Relaxed structures from a DFT study of Mo(C6H6)2 adsorbed on Mo(110)

They can include metastable forms and reference structures, such as a clean host or a free molecule. Learned potentials proposed many of the starting structures, and made any amorphous part.

A slab (C12H12Mo101), relaxed in rev-vdW-DF2 with the first 50 atoms held:
125
Lattice="13.6343 0 0 -4.5448 12.8545 0 0 0 25" pbc="T T F"
Mo 0 0 6
Mo 2.727 0 6
Mo 5.454 0 6
Mo 8.181 0 6
Mo 10.907 0 6
Mo -0.909 2.571 6
Mo 1.818 2.571 6
Mo 4.545 2.571 6
Mo 7.272 2.571 6
Mo 9.998 2.571 6
Mo -1.818 5.142 6
Mo 0.909 5.142 6
Mo 3.636 5.142 6
Mo 6.363 5.142 6
Mo 9.089 5.142 6
Mo -2.727 7.713 6
Mo 0 7.713 6
Mo 2.727 7.713 6
Mo 5.454 7.713 6
Mo 8.181 7.713 6
Mo -3.636 10.284 6
Mo -0.909 10.284 6
Mo 1.818 10.284 6
Mo 4.545 10.284 6
Mo 7.272 10.284 6
Mo 0.909 1.286 8.226
Mo 3.636 1.286 8.226
Mo 6.363 1.286 8.226
Mo 9.089 1.286 8.226
Mo 11.816 1.286 8.226
Mo 0 3.856 8.226
Mo 2.727 3.856 8.226
Mo 5.454 3.856 8.226
Mo 8.181 3.856 8.226
Mo 10.907 3.856 8.226
Mo -0.909 6.427 8.226
Mo 1.818 6.427 8.226
Mo 4.545 6.427 8.226
Mo 7.272 6.427 8.226
Mo 9.999 6.427 8.226
Mo -1.818 8.998 8.226
Mo 0.909 8.998 8.226
Mo 3.636 8.998 8.226
Mo 6.363 8.998 8.226
Mo 9.089 8.998 8.226
Mo -2.727 11.569 8.226
Mo 0 11.569 8.226
Mo 2.727 11.569 8.226
Mo 5.454 11.569 8.226
Mo 8.181 11.569 8.226
Mo -0.904 2.569 10.449
Mo 0.912 5.138 10.449
Mo 6.361 5.136 10.446
Mo -3.631 10.287 10.445
Mo 4.538 10.289 10.444
Mo 5.453 0.001 10.46
Mo 8.18 0.001 10.456
Mo 10.904 -0.001 10.45
Mo 1.819 2.57 10.458
Mo 4.548 2.574 10.461
Mo 7.28 2.575 10.465
Mo 10.005 2.568 10.452
Mo 3.636 5.146 10.458
Mo 9.078 5.149 10.467
Mo 11.808 5.148 10.456
Mo 0.005 7.707 10.452
Mo 2.726 7.716 10.45
Mo 5.463 7.708 10.462
Mo 8.186 7.709 10.461
Mo 10.897 7.721 10.467
Mo -0.909 10.274 10.465
Mo 1.816 10.284 10.456
Mo 7.28 10.276 10.463
Mo -1.819 12.851 10.461
Mo 9.086 12.853 10.458
Mo 0.914 1.289 12.598
Mo 3.636 1.285 12.608
Mo 6.359 1.281 12.598
Mo 9.096 1.274 12.601
Mo 11.82 1.286 12.602
Mo 0.012 3.847 12.599
Mo 5.444 3.848 12.584
Mo 8.189 3.832 12.58
Mo 10.932 3.824 12.578
Mo 2.725 3.851 12.598
Mo -0.872 6.415 12.578
Mo 1.818 6.424 12.602
Mo 4.52 6.422 12.573
Mo -1.792 8.997 12.58
Mo 0.921 8.995 12.601
Mo 3.625 9.001 12.599
Mo 6.296 9.047 12.594
Mo -2.723 11.58 12.584
Mo 0.003 11.573 12.598
Mo 2.724 11.571 12.6
Mo 5.448 11.579 12.599
Mo 8.178 11.594 12.573
Mo 7.279 6.439 12.67
Mo 10.06 6.383 12.699
Mo 9.081 8.987 12.67
C 7.506 8.194 14.564
H 6.617 8.826 14.815
C 8.53 5.91 14.888
C 7.343 6.757 14.918
C 9.998 7.976 14.898
C 8.81 8.819 14.917
C 9.856 6.522 15.007
H 8.434 4.849 15.149
H 6.364 6.34 15.17
H -2.665 8.415 15.154
H 8.879 9.878 15.177
H 10.716 5.91 15.289
Mo 8.583 7.423 16.682
H 6.012 7.22 18.319
H 7.036 9.505 18.276
H 7.476 5.174 18.419
C 7.921 6.169 18.435
C 7.095 7.328 18.399
C 7.674 8.625 18.369
C 9.098 8.775 18.407
H 9.546 9.768 18.365
H 9.983 5.441 18.488
C 9.343 6.325 18.486
C 9.925 7.623 18.511
H -2.624 7.732 18.518

A slab (C12H12Mo101), relaxed in rev-vdW-DF2 with the first 50 atoms held:
125
Lattice="13.6343 0 0 -4.5448 12.8545 0 0 0 25" pbc="T T F"
Mo 0 0 6
Mo 2.727 0 6
Mo 5.454 0 6
Mo 8.181 0 6
Mo 10.907 0 6
Mo -0.909 2.571 6
Mo 1.818 2.571 6
Mo 4.545 2.571 6
Mo 7.272 2.571 6
Mo 9.998 2.571 6
Mo -1.818 5.142 6
Mo 0.909 5.142 6
Mo 3.636 5.142 6
Mo 6.363 5.142 6
Mo 9.089 5.142 6
Mo -2.727 7.713 6
Mo 0 7.713 6
Mo 2.727 7.713 6
Mo 5.454 7.713 6
Mo 8.181 7.713 6
Mo -3.636 10.284 6
Mo -0.909 10.284 6
Mo 1.818 10.284 6
Mo 4.545 10.284 6
Mo 7.272 10.284 6
Mo 0.909 1.286 8.226
Mo 3.636 1.286 8.226
Mo 6.363 1.286 8.226
Mo 9.089 1.286 8.226
Mo 11.816 1.286 8.226
Mo 0 3.856 8.226
Mo 2.727 3.856 8.226
Mo 5.454 3.856 8.226
Mo 8.181 3.856 8.226
Mo 10.907 3.856 8.226
Mo -0.909 6.427 8.226
Mo 1.818 6.427 8.226
Mo 4.545 6.427 8.226
Mo 7.272 6.427 8.226
Mo 9.999 6.427 8.226
Mo -1.818 8.998 8.226
Mo 0.909 8.998 8.226
Mo 3.636 8.998 8.226
Mo 6.363 8.998 8.226
Mo 9.089 8.998 8.226
Mo -2.727 11.569 8.226
Mo 0 11.569 8.226
Mo 2.727 11.569 8.226
Mo 5.454 11.569 8.226
Mo 8.181 11.569 8.226
Mo 1.822 2.567 10.449
Mo 7.27 2.565 10.446
Mo -2.722 7.717 10.445
Mo 5.447 7.718 10.444
Mo -4.54 12.853 10.449
Mo 2.728 -0.001 10.458
Mo 5.457 0.003 10.461
Mo 8.189 0.004 10.465
Mo 4.546 2.575 10.458
Mo 9.987 2.578 10.467
Mo 12.717 2.577 10.455
Mo 0.914 5.136 10.452
Mo 3.635 5.146 10.45
Mo 6.373 5.137 10.463
Mo 9.095 5.138 10.462
Mo 11.806 5.15 10.466
Mo 0 7.703 10.465
Mo 2.725 7.713 10.456
Mo 8.188 7.705 10.462
Mo -0.91 10.28 10.461
Mo 1.817 10.284 10.46
Mo 4.544 10.285 10.456
Mo 7.268 10.283 10.45
Mo 9.995 10.282 10.458
Mo 6.37 12.852 10.452
Mo 0.921 1.277 12.599
Mo 3.634 1.28 12.598
Mo 6.354 1.278 12.585
Mo 9.098 1.261 12.579
Mo 11.84 1.255 12.578
Mo 0.038 3.844 12.578
Mo 2.728 3.853 12.602
Mo 5.43 3.851 12.573
Mo -0.883 6.427 12.58
Mo 1.831 6.425 12.601
Mo 4.534 6.43 12.6
Mo 7.205 6.474 12.595
Mo -1.813 9.011 12.584
Mo 0.912 9.003 12.598
Mo 3.634 9 12.6
Mo 6.357 9.008 12.599
Mo 9.086 9.024 12.572
Mo -2.722 11.573 12.598
Mo 0.001 11.569 12.608
Mo 2.724 11.565 12.598
Mo 5.461 11.558 12.601
Mo 8.184 11.57 12.602
Mo 10.971 3.813 12.697
Mo 8.19 3.868 12.673
Mo 9.99 6.417 12.67
C 8.418 5.62 14.557
H 7.526 6.246 14.812
C 9.456 3.345 14.911
C 8.265 4.184 14.923
C 10.912 5.419 14.892
C 9.718 6.254 14.918
C 10.778 3.964 15.007
H -1.752 5.864 15.145
H 9.367 2.283 15.163
H 7.288 3.765 15.178
H 9.784 7.318 15.162
H 11.643 3.359 15.289
Mo 9.51 4.87 16.682
H 7.196 6.052 18.267
H 9.287 7.442 18.318
H 7.354 3.536 18.379
C 8.261 4.141 18.421
C 8.17 5.57 18.359
C 10.631 5.734 18.45
H -2.095 6.338 18.436
C 9.357 6.356 18.397
H 9.597 2.425 18.533
C 9.528 3.514 18.517
H 11.692 3.817 18.47
C 10.715 4.303 18.471

A slab (C12H12Mo101), relaxed in rev-vdW-DF2 with the first 50 atoms held:
125
Lattice="13.6343 0 0 -4.5448 12.8545 0 0 0 25" pbc="T T F"
Mo 0 0 6
Mo 2.727 0 6
Mo 5.454 0 6
Mo 8.181 0 6
Mo 10.907 0 6
Mo -0.909 2.571 6
Mo 1.818 2.571 6
Mo 4.545 2.571 6
Mo 7.272 2.571 6
Mo 9.998 2.571 6
Mo -1.818 5.142 6
Mo 0.909 5.142 6
Mo 3.636 5.142 6
Mo 6.363 5.142 6
Mo 9.089 5.142 6
Mo -2.727 7.713 6
Mo 0 7.713 6
Mo 2.727 7.713 6
Mo 5.454 7.713 6
Mo 8.181 7.713 6
Mo -3.636 10.284 6
Mo -0.909 10.284 6
Mo 1.818 10.284 6
Mo 4.545 10.284 6
Mo 7.272 10.284 6
Mo 0.909 1.286 8.226
Mo 3.636 1.286 8.226
Mo 6.363 1.286 8.226
Mo 9.089 1.286 8.226
Mo 11.816 1.286 8.226
Mo 0 3.856 8.226
Mo 2.727 3.856 8.226
Mo 5.454 3.856 8.226
Mo 8.181 3.856 8.226
Mo 10.907 3.856 8.226
Mo -0.909 6.427 8.226
Mo 1.818 6.427 8.226
Mo 4.545 6.427 8.226
Mo 7.272 6.427 8.226
Mo 9.999 6.427 8.226
Mo -1.818 8.998 8.226
Mo 0.909 8.998 8.226
Mo 3.636 8.998 8.226
Mo 6.363 8.998 8.226
Mo 9.089 8.998 8.226
Mo -2.727 11.569 8.226
Mo 0 11.569 8.226
Mo 2.727 11.569 8.226
Mo 5.454 11.569 8.226
Mo 8.181 11.569 8.226
Mo 3.629 5.147 10.444
Mo 9.094 5.146 10.446
Mo 7.276 10.282 10.449
Mo 0.907 12.849 10.446
Mo -4.541 12.851 10.449
Mo 2.727 0.004 10.458
Mo 8.169 0.008 10.467
Mo 10.899 0.006 10.456
Mo -0.904 2.565 10.452
Mo 1.817 2.575 10.45
Mo 4.554 2.566 10.463
Mo 7.277 2.567 10.462
Mo 9.988 2.579 10.467
Mo 0.907 5.142 10.456
Mo 6.371 5.134 10.463
Mo 11.816 5.132 10.465
Mo -0.001 7.713 10.46
Mo 2.726 7.714 10.456
Mo 5.45 7.712 10.45
Mo 8.177 7.711 10.458
Mo 10.906 7.709 10.461
Mo -3.634 10.283 10.458
Mo -0.906 10.286 10.461
Mo 1.827 10.287 10.465
Mo 4.552 10.281 10.452
Mo 0.909 1.282 12.602
Mo 3.611 1.28 12.572
Mo 11.853 1.273 12.579
Mo 0.013 3.854 12.601
Mo 2.716 3.859 12.599
Mo 5.387 3.905 12.594
Mo 10.933 3.856 12.579
Mo -0.906 6.432 12.598
Mo 1.816 6.429 12.6
Mo 4.539 6.437 12.6
Mo 10.002 6.439 12.584
Mo 7.269 6.452 12.573
Mo -1.817 8.998 12.608
Mo 0.906 8.994 12.598
Mo 3.642 8.987 12.601
Mo 6.366 8.999 12.602
Mo 9.094 9.002 12.598
Mo 2.736 11.545 12.58
Mo 5.478 11.538 12.578
Mo -2.729 11.564 12.598
Mo -0.01 11.561 12.584
Mo 8.193 11.56 12.599
Mo 9.151 1.241 12.699
Mo 6.37 1.297 12.671
Mo 8.172 3.845 12.671
C 6.597 3.05 14.559
H 5.708 3.682 14.812
C 7.621 0.768 14.893
C 6.434 1.613 14.918
C 9.088 2.833 14.904
C 7.9 3.675 14.919
C 8.947 1.38 15.009
H 2.981 12.56 15.15
H 5.454 1.196 15.166
H 10.059 3.273 15.158
H 7.968 4.736 15.174
H 9.806 0.768 15.292
Mo 7.669 2.28 16.682
H 5.117 1.873 18.311
H 5.953 4.237 18.26
C 7.102 0.984 18.444
C 6.187 2.07 18.394
C 6.659 3.411 18.358
C 8.066 3.674 18.41
H 8.433 4.7 18.366
H 2.195 12.811 18.431
H 9.219 0.426 18.49
C 8.509 1.254 18.485
C 8.984 2.596 18.518
H 10.057 2.794 18.532

A slab (C12H12Mo101), relaxed in rev-vdW-DF2 with the first 50 atoms held:
125
Lattice="13.6343 0 0 -4.5448 12.8545 0 0 0 25" pbc="T T F"
Mo 0 0 6
Mo 2.727 0 6
Mo 5.454 0 6
Mo 8.181 0 6
Mo 10.907 0 6
Mo -0.909 2.571 6
Mo 1.818 2.571 6
Mo 4.545 2.571 6
Mo 7.272 2.571 6
Mo 9.998 2.571 6
Mo -1.818 5.142 6
Mo 0.909 5.142 6
Mo 3.636 5.142 6
Mo 6.363 5.142 6
Mo 9.089 5.142 6
Mo -2.727 7.713 6
Mo 0 7.713 6
Mo 2.727 7.713 6
Mo 5.454 7.713 6
Mo 8.181 7.713 6
Mo -3.636 10.284 6
Mo -0.909 10.284 6
Mo 1.818 10.284 6
Mo 4.545 10.284 6
Mo 7.272 10.284 6
Mo 0.909 1.286 8.226
Mo 3.636 1.286 8.226
Mo 6.363 1.286 8.226
Mo 9.089 1.286 8.226
Mo 11.816 1.286 8.226
Mo 0 3.856 8.226
Mo 2.727 3.856 8.226
Mo 5.454 3.856 8.226
Mo 8.181 3.856 8.226
Mo 10.907 3.856 8.226
Mo -0.909 6.427 8.226
Mo 1.818 6.427 8.226
Mo 4.545 6.427 8.226
Mo 7.272 6.427 8.226
Mo 9.999 6.427 8.226
Mo -1.818 8.998 8.226
Mo 0.909 8.998 8.226
Mo 3.636 8.998 8.226
Mo 6.363 8.998 8.226
Mo 9.089 8.998 8.226
Mo -2.727 11.569 8.226
Mo 0 11.569 8.226
Mo 2.727 11.569 8.226
Mo 5.454 11.569 8.226
Mo 8.181 11.569 8.226
Mo 1.824 2.566 10.446
Mo 4.539 2.576 10.446
Mo -1.816 5.145 10.447
Mo 8.173 7.717 10.446
Mo 7.279 10.28 10.446
Mo 3.634 12.852 10.447
Mo 2.724 0 10.454
Mo 5.45 0.008 10.46
Mo 10.898 0.007 10.463
Mo 13.625 0.007 10.455
Mo 7.282 2.564 10.463
Mo 9.998 2.571 10.462
Mo 12.715 2.578 10.463
Mo 0.913 5.134 10.46
Mo 3.639 5.142 10.454
Mo 6.372 5.135 10.455
Mo 9.099 5.135 10.463
Mo -0.003 7.708 10.46
Mo 2.728 7.712 10.457
Mo 5.455 7.709 10.454
Mo 10.899 7.714 10.46
Mo -3.636 10.287 10.454
Mo -0.909 10.284 10.457
Mo 1.821 10.288 10.46
Mo 4.553 10.283 10.46
Mo 0.927 1.284 12.587
Mo 3.625 1.285 12.603
Mo 6.312 1.27 12.558
Mo 0.052 3.873 12.557
Mo 2.738 3.857 12.603
Mo 5.436 3.857 12.587
Mo -0.893 6.45 12.582
Mo 1.828 6.437 12.598
Mo 4.539 6.431 12.604
Mo 7.265 6.443 12.587
Mo 9.995 6.481 12.557
Mo -1.812 9.011 12.598
Mo 0.909 8.998 12.61
Mo 3.63 8.986 12.598
Mo 6.366 8.988 12.603
Mo 9.086 9.009 12.603
Mo 2.712 11.547 12.583
Mo 5.457 11.516 12.557
Mo -2.721 11.565 12.604
Mo -0.01 11.559 12.598
Mo 8.187 11.553 12.587
Mo 9.085 1.276 12.675
Mo 11.836 1.275 12.654
Mo 8.162 3.868 12.654
Mo 10.913 3.867 12.673
C 10.62 1.249 14.831
C 11.461 2.465 14.82
C 8.539 2.686 14.825
C 9.38 3.902 14.831
C 9.163 1.365 14.982
C 10.837 3.787 14.979
H 11.083 0.297 15.104
H 12.513 2.37 15.102
H 7.487 2.782 15.107
H 8.918 4.854 15.105
H 8.559 0.491 15.232
H 11.442 4.661 15.226
Mo 10.003 2.577 16.647
H 12.522 2.626 18.349
H 11.286 0.418 18.391
C 10.729 1.356 18.414
H 7.492 2.54 18.359
C 8.582 2.556 18.385
C 11.432 2.61 18.38
C 9.285 3.81 18.409
H 8.729 4.748 18.381
H 11.228 4.779 18.435
H 8.787 0.386 18.455
C 9.317 1.341 18.468
C 10.698 3.825 18.457
